Relaxed structures: P63/mmc Mg(10-10) on Pmmn Cu3Al(001)

4 cells of Mg(10-10) on 3 of Cu3Al(001), with [0001] along [010]; the film is strained by −0.3% and −2.7% in the plane and +0.9% along its normal. The learned potential PET-MAD placed the film on the substrate, for up to three pairs of terminations. DFT then relaxed up to 6 Å on each side of the interface, with the rest of the substrate held and the rest of the film rigid, and the same atoms of each slab alone.

The interface (Al18Cu54Mg40), relaxed in r2SCAN+rVV10:
112
Lattice="0 5.0961 0 -12.5254 0 0 0 0 38.4" pbc="T T F"
Cu -10.44 1.264 6.652
Cu -6.265 1.264 6.652
Cu -2.089 1.264 6.652
Cu -10.44 3.83 6.651
Cu -6.265 3.83 6.651
Cu -2.09 3.83 6.651
Al -8.351 2.549 7.174
Al -4.176 2.549 7.174
Al -0.001 2.549 7.174
Cu -8.35 5.094 7.253
Cu -4.175 5.094 7.253
Cu 0 5.094 7.253
Al -10.436 0 8.795
Al -6.261 0 8.795
Al -2.086 0 8.795
Cu -10.438 2.547 8.809
Cu -6.263 2.547 8.809
Cu -2.087 2.547 8.809
Cu -8.35 1.281 9.5
Cu -4.175 1.281 9.5
Cu 0 1.281 9.5
Cu -8.351 3.815 9.501
Cu -4.176 3.815 9.501
Cu -0.001 3.815 9.501
Cu -10.438 1.276 10.98
Cu -6.263 1.276 10.98
Cu -2.087 1.276 10.98
Cu -10.438 3.819 10.979
Cu -6.263 3.819 10.979
Cu -2.088 3.819 10.979
Cu -8.35 0 11.709
Cu -4.175 0 11.709
Cu 0 0 11.709
Al -8.35 2.548 11.722
Al -4.175 2.548 11.722
Al 0 2.548 11.722
Al -10.438 0 13.175
Al -6.263 0 13.175
Al -2.088 0 13.175
Cu -10.438 2.548 13.187
Cu -6.263 2.548 13.187
Cu -2.088 2.548 13.187
Cu 0 1.264 13.936
Cu 0 3.831 13.936
Cu -8.347 1.275 13.954
Cu -4.18 1.274 13.954
Cu -8.348 3.822 13.953
Cu -4.179 3.823 13.954
Cu -10.433 1.264 15.399
Cu -6.265 1.285 15.417
Cu -2.095 1.263 15.396
Cu -10.433 3.83 15.399
Cu -6.265 3.809 15.415
Cu -2.095 3.832 15.397
Al 0 2.547 16.119
Cu -8.374 0 16.15
Cu -4.154 0 16.153
Al -8.307 2.548 16.213
Al -4.225 2.548 16.21
Cu -0.004 5.095 16.157
Cu -10.431 2.546 17.538
Cu -2.099 2.546 17.525
Al -6.263 5.092 17.567
Al -10.472 5.095 17.75
Al -2.063 5.095 17.759
Cu -6.269 2.545 17.928
Cu -0.007 1.285 18.348
Cu -0.007 3.808 18.347
Cu -8.394 1.231 18.396
Cu -4.137 1.234 18.397
Cu -8.395 3.864 18.394
Cu -4.136 3.86 18.395
Mg -10.842 2.546 20.02
Mg -1.746 2.546 20.005
Mg -6.3 0.007 20.361
Mg -4.817 2.553 20.443
Mg -7.785 2.553 20.457
Mg -9.393 5.095 20.751
Mg -3.202 5.095 20.764
Mg -0.035 5.09 20.762
Mg -0.04 2.53 22.717
Mg -3.106 2.525 22.849
Mg -9.496 2.525 22.854
Mg -6.297 2.514 22.959
Mg -7.883 5.067 23.63
Mg -4.716 5.067 23.631
Mg -11.021 5.074 23.654
Mg -1.58 5.075 23.654
Mg -10.998 2.524 25.578
Mg -7.866 2.524 25.578
Mg -4.735 2.524 25.578
Mg -1.603 2.524 25.578
Mg -9.432 5.072 26.493
Mg -6.3 5.072 26.493
Mg -3.169 5.072 26.493
Mg -0.038 5.072 26.493
Mg -9.434 2.525 28.343
Mg -6.303 2.525 28.343
Mg -3.171 2.525 28.343
Mg -0.04 2.525 28.343
Mg -11.001 5.071 29.226
Mg -7.87 5.071 29.226
Mg -4.738 5.071 29.226
Mg -1.607 5.071 29.226
Mg -11.003 2.523 31.13
Mg -7.872 2.523 31.13
Mg -4.74 2.523 31.13
Mg -1.609 2.523 31.13
Mg -9.437 5.071 31.946
Mg -6.306 5.071 31.946
Mg -3.175 5.071 31.946
Mg -0.043 5.071 31.946

The strained slab of P63/mmc Mg(10-10) alone (Mg40), relaxed in r2SCAN+rVV10:
40
Lattice="0 5.0961 0 -12.5254 0 0 0 0 25.6" pbc="T T F"
Mg -11.007 2.524 6.764
Mg -7.876 2.524 6.764
Mg -4.745 2.524 6.764
Mg -1.613 2.524 6.764
Mg -9.442 5.072 7.592
Mg -6.31 5.072 7.592
Mg -3.179 5.072 7.592
Mg -0.048 5.072 7.592
Mg -9.441 2.524 9.539
Mg -6.31 2.524 9.539
Mg -3.179 2.524 9.539
Mg -0.047 2.524 9.539
Mg -11.007 5.072 10.448
Mg -7.876 5.072 10.448
Mg -4.745 5.072 10.448
Mg -1.613 5.072 10.448
Mg -11.007 2.524 12.341
Mg -7.876 2.524 12.341
Mg -4.744 2.524 12.341
Mg -1.613 2.524 12.341
Mg -9.441 5.072 13.257
Mg -6.31 5.072 13.257
Mg -3.179 5.072 13.257
Mg -0.047 5.072 13.257
Mg -9.444 2.524 15.107
Mg -6.312 2.524 15.107
Mg -3.181 2.524 15.107
Mg -0.05 2.524 15.107
Mg -11.011 5.071 15.99
Mg -7.879 5.071 15.99
Mg -4.748 5.071 15.99
Mg -1.616 5.071 15.99
Mg -11.012 2.522 17.893
Mg -7.881 2.522 17.893
Mg -4.75 2.522 17.893
Mg -1.618 2.522 17.893
Mg -9.447 5.071 18.709
Mg -6.315 5.071 18.709
Mg -3.184 5.071 18.709
Mg -0.053 5.071 18.709

The interface (Al18Cu54Mg40), relaxed in r2SCAN+rVV10:
112
Lattice="0 5.0961 0 -12.5254 0 0 0 0 38.4" pbc="T T F"
Cu -10.436 2.546 6.646
Cu -6.261 2.546 6.646
Cu -2.086 2.546 6.646
Al -10.438 5.094 6.6
Al -6.263 5.094 6.6
Al -2.088 5.094 6.6
Cu -8.35 1.275 7.246
Cu -4.175 1.275 7.246
Cu 0 1.275 7.246
Cu -8.349 3.814 7.246
Cu -4.174 3.814 7.246
Cu 0.001 3.814 7.246
Cu -10.439 1.273 8.792
Cu -6.264 1.273 8.792
Cu -2.089 1.273 8.792
Cu -10.438 3.821 8.792
Cu -6.262 3.821 8.792
Cu -2.087 3.821 8.792
Al -8.351 2.548 9.501
Al -4.176 2.548 9.501
Al -0.001 2.548 9.501
Cu -8.351 5.095 9.478
Cu -4.176 5.095 9.478
Cu 0 5.095 9.478
Al -10.438 0 10.986
Al -6.263 0 10.986
Al -2.088 0 10.986
Cu -10.438 2.546 10.983
Cu -6.263 2.546 10.983
Cu -2.087 2.546 10.983
Cu -8.35 1.27 11.717
Cu -4.175 1.27 11.717
Cu 0 1.27 11.717
Cu -8.35 3.826 11.717
Cu -4.175 3.826 11.717
Cu 0 3.826 11.717
Cu -10.438 1.278 13.167
Cu -6.263 1.278 13.167
Cu -2.088 1.278 13.167
Cu -10.438 3.818 13.167
Cu -6.263 3.818 13.167
Cu -2.088 3.818 13.167
Cu -8.35 0.006 13.899
Cu -4.172 0.002 13.916
Cu -0.003 0.002 13.916
Al -8.35 2.538 13.919
Al -4.173 2.555 13.941
Al -0.003 2.554 13.942
Al -10.442 0.002 15.394
Al -6.259 0.002 15.394
Cu -10.438 2.52 15.422
Cu -6.262 2.521 15.423
Cu -2.088 2.571 15.449
Al -2.087 5.092 15.411
Cu -8.351 1.241 16.149
Cu -12.505 1.262 16.141
Cu -4.195 1.262 16.14
Cu -8.351 3.825 16.069
Cu -4.143 3.846 16.16
Cu -0.033 3.845 16.159
Cu -10.438 3.809 17.519
Cu -6.264 3.81 17.521
Cu -2.088 1.269 17.558
Cu -10.414 1.236 17.803
Cu -6.288 1.237 17.796
Cu -2.089 3.84 17.907
Al -8.351 2.543 18.21
Al -12.491 2.538 18.259
Al -4.211 2.538 18.259
Cu -8.351 5.054 18.348
Cu -12.489 0.029 18.397
Cu -4.213 0.031 18.397
Mg -10.114 3.875 20.029
Mg -6.596 3.876 20.032
Mg -2.092 1.336 20.134
Mg -3.561 3.916 20.557
Mg -0.625 3.915 20.555
Mg -11.496 1.289 20.736
Mg -5.214 1.29 20.733
Mg -8.356 1.202 20.816
Mg -8.357 3.632 22.718
Mg -11.412 3.581 22.884
Mg -5.3 3.581 22.884
Mg -2.093 3.47 23.009
Mg -3.674 0.971 23.594
Mg -0.513 0.971 23.593
Mg -9.899 1.042 23.669
Mg -6.813 1.042 23.668
Mg -9.922 3.564 25.59
Mg -6.791 3.564 25.59
Mg -3.659 3.564 25.59
Mg -0.528 3.564 25.59
Mg -11.488 1.016 26.506
Mg -8.356 1.016 26.506
Mg -5.225 1.016 26.506
Mg -2.094 1.016 26.506
Mg -11.49 3.565 28.355
Mg -8.359 3.565 28.355
Mg -5.227 3.565 28.355
Mg -2.096 3.565 28.355
Mg -9.925 1.015 29.239
Mg -6.794 1.015 29.239
Mg -3.663 1.015 29.239
Mg -0.531 1.015 29.239
Mg -9.928 3.563 31.142
Mg -6.796 3.563 31.142
Mg -3.665 3.563 31.142
Mg -0.533 3.563 31.142
Mg -11.493 1.015 31.958
Mg -8.362 1.015 31.958
Mg -5.23 1.015 31.958
Mg -2.099 1.015 31.958
